Relaxed crystal structures

Rb3SbSe4 (I-43m), relaxed in r2SCAN+rVV10:
{"group": "I-43m", "cell": {"a": 8.221}, "sites": [["Rb", "6b", 0, 0.5, 0.5], ["Sb", "2a", 0, 0, 0], ["Se", "8c", 0.1761, 0.1761, 0.1761]]}

Rb3AsSe4 (I-43m), relaxed in r2SCAN+rVV10:
{"group": "I-43m", "cell": {"a": 8.162}, "sites": [["Rb", "6b", 0, 0.5, 0.5], ["As", "2a", 0, 0, 0], ["Se", "8c", 0.166, 0.166, 0.166]]}

Rb2TlInSe4 (I-42m), relaxed in r2SCAN+rVV10:
{"group": "I-42m", "cell": {"a": 8.264, "c": 7.07}, "sites": [["Rb", "4c", 0, 0.5, 0], ["In", "2a", 0, 0, 0], ["Tl", "2b", 0, 0, 0.5], ["Se", "8i", 0.1698, 0.1698, 0.2426]]}

RbKIn2Se4 (P4/mcc), relaxed in r2SCAN+rVV10:
{"group": "P4/mcc", "cell": {"a": 8.15, "c": 6.943}, "sites": [["K", "2a", 0, 0, 0.25], ["Rb", "2c", 0.5, 0.5, 0.25], ["In", "4f", 0, 0.5, 0.25], ["Se", "8m", 0.1665, 0.6741, 0]]}

RbInSe2 (I4/mcm), relaxed in r2SCAN:
{"group": "I4/mcm", "cell": {"a": 8.388, "c": 7.025}, "sites": [["Rb", "4a", 0, 0, 0.25], ["In", "4b", 0, 0.5, 0.25], ["Se", "8h", 0.1646, 0.6646, 0]]}
